Relaxed structures from a DFT study of these cases:
- tetraisopropoxohafnium adsorbed on amorphous Al2O3 with 7.2 OH per nm²
- the reaction O-H* + Hf(OiPr)4 → O-Hf(OiPr)3* + iPrOH (Hf(OiPr)4 = tetraisopropoxohafnium) on amorphous Al2O3 with 7.2 OH per nm²
- the reaction Hf(OiPr)4 → Hf(OiPr)3* + OiPr* (Hf(OiPr)4 = tetraisopropoxohafnium) on amorphous Al2O3 with 7.2 OH per nm²

They can include metastable forms and reference structures, such as a clean host or a free molecule. Learned potentials proposed many of the starting structures, and made any amorphous part.

A slab (Al72C12H56HfO126), relaxed in r2SCAN+rVV10 with the first 104 atoms held:
267
Lattice="14.9465 0 0 -0.4733 14.8365 0 0 0 35" pbc="T T F"
H 10.179 3.767 6
H 2.469 11.185 6
H 1.038 0.044 6.198
H 8.275 7.462 6.198
H 3.041 3.541 6.731
H 10.277 10.959 6.731
O 0.355 0.411 6.761
O 10.582 3.503 6.828
O 7.592 7.829 6.761
O 2.872 10.921 6.828
H 12.92 3.476 7.071
H 5.21 10.894 7.071
O 3.419 3.941 7.52
O 10.655 11.36 7.52
H 5.532 0.909 7.611
H 12.769 8.327 7.611
O 12.959 4.206 7.703
H 6.51 6.627 7.696
O 5.249 11.624 7.703
H 13.746 14.045 7.696
O 0.908 3.279 7.923
O 9.609 5.759 7.856
O 8.144 10.697 7.923
O 1.899 13.177 7.856
O 2.869 1.349 8.008
O 5.553 1.782 8.013
O 10.106 8.767 8.008
O 12.79 9.2 8.013
O 9.796 0.95 8.106
Al 0.861 1.464 8.097
Al 9.611 2.621 8.104
O 7.967 3.343 8.13
Al 11.228 4.802 8.081
O 2.086 8.368 8.106
Al 8.097 8.882 8.097
Al 1.901 10.039 8.104
O 0.257 10.761 8.13
Al 3.518 12.22 8.081
O 6.422 5.827 8.281
O 13.659 13.245 8.281
Al 8.092 5.105 8.485
Al 0.382 12.523 8.485
Al 4.02 2.601 8.626
O 11.853 6.381 8.639
Al 11.257 10.019 8.626
O 4.143 13.8 8.639
O 14.058 1.818 8.656
O 6.348 9.236 8.656
Al 2.06 4.405 8.78
Al 10.14 7.227 8.85
Al 9.296 11.824 8.78
Al 2.43 14.646 8.85
Al 14.329 3.702 8.858
Al 6.62 11.12 8.858
O 3.364 5.818 9.201
O 10.6 13.236 9.201
Al 6.812 2.434 9.336
O 10.482 3.667 9.326
Al 14.048 9.853 9.336
O 2.772 11.086 9.326
Al 10.332 0.011 9.432
O 1.192 0.202 9.424
Al 2.622 7.429 9.432
O 8.428 7.62 9.424
O 5.396 3.583 9.509
O 0.506 5.039 9.528
Al 5.085 5.312 9.5
O 12.633 11.001 9.509
O 7.743 12.458 9.528
Al 12.322 12.73 9.5
O 2.82 3.28 9.972
O 10.057 10.698 9.972
Al 12.64 7.015 10.114
Al 4.93 14.433 10.114
O 6.635 0.832 10.174
Al 13.199 1.684 10.16
O 8.344 5.219 10.245
O 13.872 8.251 10.174
Al 5.489 9.102 10.16
O 0.634 12.638 10.245
O 11.574 0.961 10.329
O 3.864 8.38 10.329
O 13.266 3.426 10.36
O 5.556 10.844 10.36
O 3.74 0.205 10.503
O 10.977 7.623 10.503
O 8.234 2.634 10.619
O 0.524 10.052 10.619
Al 7.493 6.852 10.739
O 1.411 7.275 10.674
Al -0.216 14.27 10.739
O 8.648 14.694 10.674
Al 9.451 3.925 10.782
Al 1.741 11.344 10.782
O 5.783 6.028 10.955
O 13.02 13.446 10.955
O 13.334 5.786 11.122
O 5.624 13.205 11.122
Al 0.322 5.853 11.183
Al 7.559 13.271 11.183
O 14.385 0.993 11.252
O 6.675 8.411 11.252
Al 7.978 1.094 11.604
Al 0.268 8.512 11.604
Al 2.665 3.559 11.644
Al 12.509 4.335 11.699
Al 9.88 10.936 11.655
Al 4.806 11.747 11.701
O 10.702 4.459 11.959
O 3.001 11.882 11.954
Al 2.941 0.417 12.088
Al 11.04 0.918 12.076
Al 10.146 7.813 12.075
Al 3.356 8.344 12.088
O 1.126 4.375 12.196
O 8.61 6.883 12.205
O 8.362 11.823 12.183
O 0.908 14.362 12.215
O 4.002 4.344 12.513
O 9.871 9.462 12.52
O 11.22 11.741 12.529
O 9.548 1.711 12.562
O 2.822 2.105 12.58
O 0.148 6.923 12.619
O 1.852 9.121 12.568
O 7.372 14.347 12.614
O 12.354 2.019 12.686
Al 5.19 5.757 12.689
O 4.674 9.466 12.674
Al 12.421 13.169 12.702
O 6.638 1.701 12.776
O 13.874 9.114 12.764
Al 13.959 1.239 12.893
Al 6.277 8.669 12.901
O 3.732 6.925 13.07
O 10.943 14.334 13.055
O 11.366 7.221 13.18
O 3.666 14.61 13.184
O 6.64 4.776 13.339
O 13.906 12.194 13.296
O 12.695 4.527 13.505
O 6.239 7.079 13.54
O 5.001 11.955 13.513
O 13.464 14.49 13.539
Al 7.824 6.295 13.717
Al 0.112 13.718 13.716
Al 5.419 0.792 13.787
Al 6.641 3.117 13.838
Al 10.836 4.855 13.817
Al 12.646 8.228 13.782
Al 13.909 10.537 13.802
Al 3.139 12.297 13.808
Al 0.68 3.839 13.877
Al 7.946 11.278 13.853
O 14.478 2.51 13.954
O 6.815 9.937 13.969
Al 3.66 3.431 14.056
Al 10.984 11.021 14.157
Al 9.475 2.067 14.301
Al 0.337 6.888 14.323
Al 1.789 9.479 14.31
O 1.411 12.595 14.341
Al 7.57 14.304 14.314
O 9.11 5.173 14.371
O 5.058 2.457 14.503
Al 12.556 2.765 14.473
O 10.797 3.171 14.547
O 12.311 9.916 14.481
Al 4.858 10.217 14.462
O 3.099 10.606 14.537
H 8.685 4.262 14.683
H 0.997 11.686 14.653
O 8.074 2.938 14.806
O 2.045 3.114 14.801
O 0.107 5.211 14.8
O 0.379 10.353 14.785
O 9.356 10.628 14.784
O 7.356 12.629 14.8
O 1.32 0.043 14.95
O 9.489 0.347 14.858
O 3.934 5.085 14.926
Al 3.505 6.984 14.937
O 13.619 7.228 14.91
O 8.597 7.498 14.9
O 1.788 7.756 14.882
O 11.423 12.629 14.932
Al 10.756 14.417 14.91
O 5.917 14.641 14.921
Al 13.167 5.437 15.077
Al 5.465 12.859 15.096
O 4.6 8.526 15.179
O 12.293 1.078 15.254
O 11.395 5.753 15.335
O 3.691 13.178 15.345
Al 8.829 9.102 15.605
Al 1.507 1.642 15.686
Al 9.889 6.554 15.848
O 13.127 3.792 15.928
H 3.967 5.034 15.898
O 5.424 11.214 15.946
H 11.799 12.48 15.881
Al 2.17 13.951 15.869
H 4.861 8.42 16.103
H 12.506 1.087 16.225
H 13.949 3.404 16.306
O 10.334 8.338 16.316
H 6.244 10.839 16.331
O 3.033 0.894 16.373
O 3.603 6.707 16.704
O 10.483 14.144 16.703
O 0.309 2.2 16.799
O 7.677 9.666 16.78
H 12.514 10.364 16.766
H 9.734 14.674 16.992
H 3.558 1.163 17.127
H 10.832 8.612 17.087
H 10.927 2.675 17.204
H -0.184 11.222 17.179
H 14.696 1.571 17.278
O 9.215 5.957 17.311
H 2.996 7.164 17.285
O 12.331 12.325 17.29
O 1.528 13.259 17.305
H 9.249 5.025 17.523
H 7.439 9.068 17.491
H 1.794 12.376 17.56
C 12.684 10.984 17.655
H 8.414 12.582 17.83
O 12.842 0.934 17.956
C 14.152 10.894 18.018
H 7.8 14.222 18.14
C 11.025 2.515 18.28
H 13.124 2.929 18.309
H 14.418 9.861 18.256
H 10.716 10.593 18.48
Hf 11.799 13.885 18.471
H 10.333 1.73 18.603
C 12.452 2.134 18.648
C 7.967 13.234 18.583
H 10.742 3.443 18.783
C 11.767 10.498 18.77
H 14.37 11.529 18.878
H 6.992 12.824 18.86
H 11.974 9.453 19.018
O 10.145 13.806 19.45
H 0.704 13.789 19.598
H 11.925 11.085 19.68
C 8.861 13.354 19.812
O 13.051 13.528 19.887
C 12.618 1.966 20.148
H 8.969 12.356 20.261
H 8.633 0.46 20.423
H 13.64 1.673 20.389
H 11.938 1.2 20.535
H 0.613 0.31 20.583
C 0.328 14.07 20.584
H 12.393 2.903 20.661
H 14.218 12.241 20.94
C 13.993 13.319 20.905
C 8.278 14.297 20.85
H 7.3 13.948 21.188
H 1.096 13.859 21.332
H 8.94 14.369 21.713
C 13.397 13.723 22.245
H 13.183 14.794 22.253
H 12.465 13.185 22.425
H 14.09 13.502 23.059

A slab (Al72C12H56HfO126), relaxed in r2SCAN+rVV10 with the first 104 atoms held:
267
Lattice="14.9465 0 0 -0.4733 14.8365 0 0 0 35" pbc="T T F"
H 10.179 3.767 6
H 2.469 11.185 6
H 1.038 0.044 6.198
H 8.275 7.462 6.198
H 3.041 3.541 6.731
H 10.277 10.959 6.731
O 0.355 0.411 6.761
O 10.582 3.503 6.828
O 7.592 7.829 6.761
O 2.872 10.921 6.828
H 12.92 3.476 7.071
H 5.21 10.894 7.071
O 3.419 3.941 7.52
O 10.655 11.36 7.52
H 5.532 0.909 7.611
H 12.769 8.327 7.611
O 12.959 4.206 7.703
H 6.51 6.627 7.696
O 5.249 11.624 7.703
H 13.746 14.045 7.696
O 0.908 3.279 7.923
O 9.609 5.759 7.856
O 8.144 10.697 7.923
O 1.899 13.177 7.856
O 2.869 1.349 8.008
O 5.553 1.782 8.013
O 10.106 8.767 8.008
O 12.79 9.2 8.013
O 9.796 0.95 8.106
Al 0.861 1.464 8.097
Al 9.611 2.621 8.104
O 7.967 3.343 8.13
Al 11.228 4.802 8.081
O 2.086 8.368 8.106
Al 8.097 8.882 8.097
Al 1.901 10.039 8.104
O 0.257 10.761 8.13
Al 3.518 12.22 8.081
O 6.422 5.827 8.281
O 13.659 13.245 8.281
Al 8.092 5.105 8.485
Al 0.382 12.523 8.485
Al 4.02 2.601 8.626
O 11.853 6.381 8.639
Al 11.257 10.019 8.626
O 4.143 13.8 8.639
O 14.058 1.818 8.656
O 6.348 9.236 8.656
Al 2.06 4.405 8.78
Al 10.14 7.227 8.85
Al 9.296 11.824 8.78
Al 2.43 14.646 8.85
Al 14.329 3.702 8.858
Al 6.62 11.12 8.858
O 3.364 5.818 9.201
O 10.6 13.236 9.201
Al 6.812 2.434 9.336
O 10.482 3.667 9.326
Al 14.048 9.853 9.336
O 2.772 11.086 9.326
Al 10.332 0.011 9.432
O 1.192 0.202 9.424
Al 2.622 7.429 9.432
O 8.428 7.62 9.424
O 5.396 3.583 9.509
O 0.506 5.039 9.528
Al 5.085 5.312 9.5
O 12.633 11.001 9.509
O 7.743 12.458 9.528
Al 12.322 12.73 9.5
O 2.82 3.28 9.972
O 10.057 10.698 9.972
Al 12.64 7.015 10.114
Al 4.93 14.433 10.114
O 6.635 0.832 10.174
Al 13.199 1.684 10.16
O 8.344 5.219 10.245
O 13.872 8.251 10.174
Al 5.489 9.102 10.16
O 0.634 12.638 10.245
O 11.574 0.961 10.329
O 3.864 8.38 10.329
O 13.266 3.426 10.36
O 5.556 10.844 10.36
O 3.74 0.205 10.503
O 10.977 7.623 10.503
O 8.234 2.634 10.619
O 0.524 10.052 10.619
Al 7.493 6.852 10.739
O 1.411 7.275 10.674
Al -0.216 14.27 10.739
O 8.648 14.694 10.674
Al 9.451 3.925 10.782
Al 1.741 11.344 10.782
O 5.783 6.028 10.955
O 13.02 13.446 10.955
O 13.334 5.786 11.122
O 5.624 13.205 11.122
Al 0.322 5.853 11.183
Al 7.559 13.271 11.183
O 14.385 0.993 11.252
O 6.675 8.411 11.252
Al 7.978 1.094 11.604
Al 0.268 8.512 11.604
Al 2.666 3.539 11.646
Al 9.887 10.977 11.645
Al 12.511 4.327 11.699
Al 4.811 11.748 11.708
O 3.005 11.899 11.943
O 10.707 4.46 11.955
Al 2.959 0.395 12.1
Al 11.054 0.918 12.08
Al 10.177 7.836 12.087
Al 3.34 8.334 12.078
O 1.13 4.37 12.192
O 8.621 6.936 12.207
O 8.356 11.821 12.199
O 0.919 14.354 12.204
O 4.008 4.329 12.503
O 11.241 11.76 12.492
O 9.553 1.702 12.555
O 2.839 2.086 12.585
O 0.141 6.919 12.618
O 1.845 9.12 12.565
O 10.051 9.523 12.582
O 7.353 14.338 12.641
O 12.363 2.044 12.664
Al 5.179 5.751 12.68
O 4.664 9.439 12.654
Al 12.429 13.168 12.684
O 6.619 1.674 12.772
O 13.886 9.119 12.779
Al 13.958 1.24 12.897
Al 6.26 8.649 12.897
O 3.712 6.907 13.049
O 10.966 14.335 13.052
O 11.378 7.209 13.187
O 3.682 14.582 13.22
O 6.644 4.768 13.3
O 13.906 12.192 13.313
O 12.7 4.529 13.51
O 6.227 7.058 13.527
O 5.029 11.92 13.503
O 13.47 14.483 13.52
Al 7.816 6.283 13.698
Al 0.118 13.712 13.699
Al 5.433 0.775 13.833
Al 6.635 3.111 13.797
Al 10.837 4.849 13.811
Al 12.66 8.222 13.785
Al 13.905 10.54 13.837
Al 3.227 12.338 13.811
Al 0.685 3.846 13.872
Al 7.873 11.316 13.878
O 14.484 2.517 13.958
O 6.834 9.901 13.951
Al 10.912 10.868 14.039
Al 3.676 3.434 14.051
Al 9.484 2.046 14.298
O 9.114 5.17 14.331
Al 0.338 6.891 14.321
Al 1.789 9.498 14.305
O 1.457 12.626 14.338
Al 7.558 14.305 14.345
Al 4.844 10.227 14.398
O 5.067 2.457 14.509
Al 12.565 2.789 14.457
O 10.801 3.162 14.541
O 12.308 9.892 14.498
O 3.094 10.624 14.523
H 8.683 4.248 14.625
H 1.053 11.72 14.647
O 8.08 2.949 14.739
O 9.511 0.323 14.837
O 2.059 3.131 14.787
O 0.11 5.212 14.801
O 0.387 10.371 14.806
O 9.281 10.614 14.767
O 1.295 0.056 14.907
O 3.968 5.095 14.907
Al 3.499 6.987 14.915
O 13.623 7.224 14.92
O 8.545 7.466 14.913
O 1.782 7.766 14.874
O 11.251 12.513 14.898
O 7.313 12.653 14.877
Al 10.74 14.39 14.918
Al 13.17 5.44 15.081
O 4.583 8.512 15.13
O 5.971 14.777 15.114
O 12.327 1.086 15.168
O 11.395 5.747 15.337
O 3.715 13.165 15.394
Al 5.502 12.867 15.535
Al 1.556 1.632 15.644
Al 8.756 9.096 15.561
Al 9.896 6.581 15.81
Al 2.145 13.935 15.828
O 13.12 3.795 15.942
H 4.014 5.034 15.877
O 5.437 11.052 15.914
H 11.287 12.457 15.869
H 12.706 0.942 16.043
H 4.804 8.462 16.068
O 10.325 8.377 16.196
O 3.043 0.851 16.316
H 13.929 3.412 16.34
H 6.231 10.627 16.308
O 3.566 6.72 16.691
O 10.773 14.084 16.679
O 0.376 2.197 16.796
H 10.973 8.722 16.81
O 7.623 9.583 16.791
H 3.788 1.186 16.865
H 8.868 3.344 16.868
H 10.899 1.938 17.076
H 2.897 7.147 17.225
O 1.413 13.272 17.244
H 10.163 14.583 17.222
O 8.296 1.456 17.346
O 9.247 5.973 17.286
H 1.28 12.328 17.319
O 5.727 13.36 17.334
H 0.163 1.62 17.531
H 3.38 3.74 17.452
H 7.417 8.936 17.468
H 5.073 4.282 17.619
Hf 6.656 0.517 17.726
C 8.968 2.661 17.715
H 9.724 5.246 17.684
O 5.072 1.662 17.799
H 4.697 11.649 17.793
C 10.439 2.381 17.957
H 10.979 3.308 18.167
C 4.211 3.874 18.151
C 5.179 12.442 18.36
H 7.043 11.366 18.481
H 3.298 13.485 18.574
H 7.251 3.498 18.725
H 10.574 1.705 18.806
H 2.548 1.761 18.797
C 4.558 2.554 18.806
C 8.305 3.297 18.925
H 3.897 4.612 18.89
C 6.336 11.866 19.145
H 8.767 4.253 19.173
C 4.116 13.118 19.198
C 3.367 1.921 19.501
H 5.355 2.709 19.544
O 6.901 0.361 19.606
H 6.86 12.654 19.687
H 8.39 2.644 19.794
H 4.52 13.923 19.806
H 3.635 0.961 19.94
H 5.966 11.138 19.871
H 3.687 12.373 19.873
H 9.433 0.48 20.281
H 3.01 2.58 20.295
C 7.375 0.514 20.93
H 8.365 13.762 20.875
C 8.803 0.005 21.032
H 7.364 1.588 21.157
H 5.958 13.578 21.74
H 5.431 0.201 21.828
C 5.975 14.655 21.915
H 9.215 0.221 22.02
H 6.322 14.832 22.934

A slab (Al72C12H56HfO126), relaxed in r2SCAN+rVV10 with the first 104 atoms held:
267
Lattice="14.9465 0 0 -0.4733 14.8365 0 0 0 35" pbc="T T F"
H 10.179 3.767 6
H 2.469 11.185 6
H 1.038 0.044 6.198
H 8.275 7.462 6.198
H 3.041 3.541 6.731
H 10.277 10.959 6.731
O 0.355 0.411 6.761
O 10.582 3.503 6.828
O 7.592 7.829 6.761
O 2.872 10.921 6.828
H 12.92 3.476 7.071
H 5.21 10.894 7.071
O 3.419 3.941 7.52
O 10.655 11.36 7.52
H 5.532 0.909 7.611
H 12.769 8.327 7.611
O 12.959 4.206 7.703
H 6.51 6.627 7.696
O 5.249 11.624 7.703
H 13.746 14.045 7.696
O 0.908 3.279 7.923
O 9.609 5.759 7.856
O 8.144 10.697 7.923
O 1.899 13.177 7.856
O 2.869 1.349 8.008
O 5.553 1.782 8.013
O 10.106 8.767 8.008
O 12.79 9.2 8.013
O 9.796 0.95 8.106
Al 0.861 1.464 8.097
Al 9.611 2.621 8.104
O 7.967 3.343 8.13
Al 11.228 4.802 8.081
O 2.086 8.368 8.106
Al 8.097 8.882 8.097
Al 1.901 10.039 8.104
O 0.257 10.761 8.13
Al 3.518 12.22 8.081
O 6.422 5.827 8.281
O 13.659 13.245 8.281
Al 8.092 5.105 8.485
Al 0.382 12.523 8.485
Al 4.02 2.601 8.626
O 11.853 6.381 8.639
Al 11.257 10.019 8.626
O 4.143 13.8 8.639
O 14.058 1.818 8.656
O 6.348 9.236 8.656
Al 2.06 4.405 8.78
Al 10.14 7.227 8.85
Al 9.296 11.824 8.78
Al 2.43 14.646 8.85
Al 14.329 3.702 8.858
Al 6.62 11.12 8.858
O 3.364 5.818 9.201
O 10.6 13.236 9.201
Al 6.812 2.434 9.336
O 10.482 3.667 9.326
Al 14.048 9.853 9.336
O 2.772 11.086 9.326
Al 10.332 0.011 9.432
O 1.192 0.202 9.424
Al 2.622 7.429 9.432
O 8.428 7.62 9.424
O 5.396 3.583 9.509
O 0.506 5.039 9.528
Al 5.085 5.312 9.5
O 12.633 11.001 9.509
O 7.743 12.458 9.528
Al 12.322 12.73 9.5
O 2.82 3.28 9.972
O 10.057 10.698 9.972
Al 12.64 7.015 10.114
Al 4.93 14.433 10.114
O 6.635 0.832 10.174
Al 13.199 1.684 10.16
O 8.344 5.219 10.245
O 13.872 8.251 10.174
Al 5.489 9.102 10.16
O 0.634 12.638 10.245
O 11.574 0.961 10.329
O 3.864 8.38 10.329
O 13.266 3.426 10.36
O 5.556 10.844 10.36
O 3.74 0.205 10.503
O 10.977 7.623 10.503
O 8.234 2.634 10.619
O 0.524 10.052 10.619
Al 7.493 6.852 10.739
O 1.411 7.275 10.674
Al -0.216 14.27 10.739
O 8.648 14.694 10.674
Al 9.451 3.925 10.782
Al 1.741 11.344 10.782
O 5.783 6.028 10.955
O 13.02 13.446 10.955
O 13.334 5.786 11.122
O 5.624 13.205 11.122
Al 0.322 5.853 11.183
Al 7.559 13.271 11.183
O 14.385 0.993 11.252
O 6.675 8.411 11.252
Al 7.978 1.094 11.604
Al 0.268 8.512 11.604
Al 2.661 3.531 11.646
Al 9.886 10.977 11.646
Al 12.509 4.33 11.7
Al 4.813 11.743 11.706
O 3.003 11.916 11.933
O 10.705 4.464 11.954
Al 2.929 0.383 12.085
Al 11.046 0.923 12.081
Al 10.178 7.834 12.089
Al 3.337 8.335 12.077
O 1.124 4.365 12.189
O 8.621 6.932 12.211
O 8.353 11.806 12.213
O 0.894 14.349 12.225
O 3.997 4.327 12.504
O 11.238 11.76 12.5
O 9.548 1.706 12.565
O 2.829 2.067 12.568
O 0.14 6.919 12.619
O 1.842 9.123 12.561
O 4.654 9.453 12.64
O 10.06 9.524 12.581
O 7.384 14.339 12.618
O 6.597 1.686 12.74
O 12.36 2.048 12.667
Al 5.18 5.747 12.687
Al 12.414 13.174 12.683
O 13.886 9.122 12.779
Al 13.953 1.247 12.896
Al 6.244 8.657 12.901
O 3.721 6.914 13.055
O 10.956 14.341 13.057
O 11.387 7.206 13.177
O 3.604 14.539 13.246
O 6.635 4.758 13.322
O 13.891 12.205 13.33
O 12.697 4.534 13.513
O 6.229 7.063 13.532
O 5.03 11.941 13.495
O 13.453 14.494 13.529
Al 7.815 6.285 13.707
Al 0.09 13.711 13.721
Al 5.403 0.764 13.765
Al 6.633 3.093 13.819
Al 10.831 4.865 13.811
Al 12.663 8.219 13.785
Al 13.894 10.543 13.83
Al 3.232 12.373 13.785
Al 0.676 3.852 13.868
Al 7.878 11.294 13.9
O 14.489 2.509 13.971
O 6.772 9.928 13.97
Al 10.893 10.847 14.043
Al 3.676 3.449 14.06
Al 9.482 2.053 14.31
O 9.1 5.155 14.335
Al 0.342 6.892 14.323
Al 1.795 9.511 14.301
Al 7.562 14.294 14.318
Al 4.836 10.26 14.39
O 1.454 12.654 14.378
O 5.045 2.433 14.497
Al 12.551 2.796 14.465
O 10.791 3.18 14.54
O 12.304 9.888 14.498
O 3.087 10.654 14.483
H 8.68 4.252 14.649
H 1.054 11.717 14.66
O 8.062 2.908 14.786
O 2.052 3.127 14.77
O 0.105 5.213 14.802
O 0.394 10.405 14.78
O 9.271 10.552 14.784
O 9.497 0.328 14.864
O 3.974 5.087 14.908
Al 3.508 7.002 14.924
O 13.627 7.229 14.922
O 8.566 7.461 14.915
O 1.788 7.773 14.859
O 11.185 12.505 14.907
O 7.345 12.641 14.894
Al 10.734 14.399 14.925
O 5.929 14.7 14.909
O 1.242 0.038 14.997
Al 13.16 5.449 15.088
O 4.566 8.552 15.138
O 12.297 1.102 15.178
O 11.381 5.767 15.334
O 3.718 13.122 15.429
Al 5.553 12.984 15.506
Al 8.73 9.066 15.634
Al 1.519 1.661 15.651
Al 2.165 13.954 15.79
O 13.109 3.804 15.943
H 4.029 5.056 15.881
Al 9.864 6.539 15.868
H 11.216 12.461 15.88
O 5.305 11.129 15.976
H 12.516 1.01 16.115
H 4.872 8.484 16.053
O 3.048 0.878 16.285
H 13.919 3.429 16.347
O 10.241 8.324 16.367
H 6.083 10.701 16.413
O 3.602 6.669 16.673
O 10.836 14.123 16.697
H 3.8 1.196 16.789
O 0.378 2.252 16.816
O 7.514 9.604 16.751
H 8.21 0.114 17.022
H 5.877 1.111 17.135
H 10.79 8.616 17.094
H 1.688 8.766 17.062
H -0.221 10.307 17.234
O 9.186 5.872 17.294
H 3.14 7.205 17.315
O 1.876 13.19 17.339
O 5.522 13.246 17.316
H 10.14 14.465 17.256
H 1.333 12.397 17.403
H 9.336 4.957 17.525
H 7.308 9.095 17.536
H 0.195 1.747 17.609
O 2.372 10.595 17.646
Hf 3.891 11.828 17.847
C 1.624 9.439 17.93
H 8.062 13.418 17.863
C 7.568 14.388 17.943
C 5.799 0.686 18.14
C 0.159 9.802 18.124
C 6.085 14.207 18.211
H 14.504 8.905 18.292
H 4.753 0.512 18.412
O 5.091 10.537 18.66
H 8.501 0.112 18.762
H 6.211 1.409 18.847
H 7.639 11.089 18.849
H 3.257 8.522 19.012
H 0.046 10.457 18.993
C 2.192 8.721 19.145
H 5.954 13.796 19.216
H 1.669 7.777 19.323
H 6.236 9.102 19.528
O 3.655 12.813 19.492
C 5.91 10.136 19.732
H 2.311 14.337 19.668
C 7.141 11.029 19.817
H 2.08 9.351 20.031
H 6.844 12.035 20.122
H 1.15 12.207 20.093
C 2.796 13.579 20.301
H 7.847 10.643 20.555
H 4.859 0.065 20.933
C 1.716 12.688 20.892
H 4.285 9.461 20.995
C 5.137 10.139 21.043
H 4.767 11.147 21.241
C 3.612 14.275 21.38
H 2.172 11.909 21.509
H 1.025 13.264 21.511
H 5.782 9.828 21.867
H 3.448 0.069 22.004
H 4.098 13.534 22.019
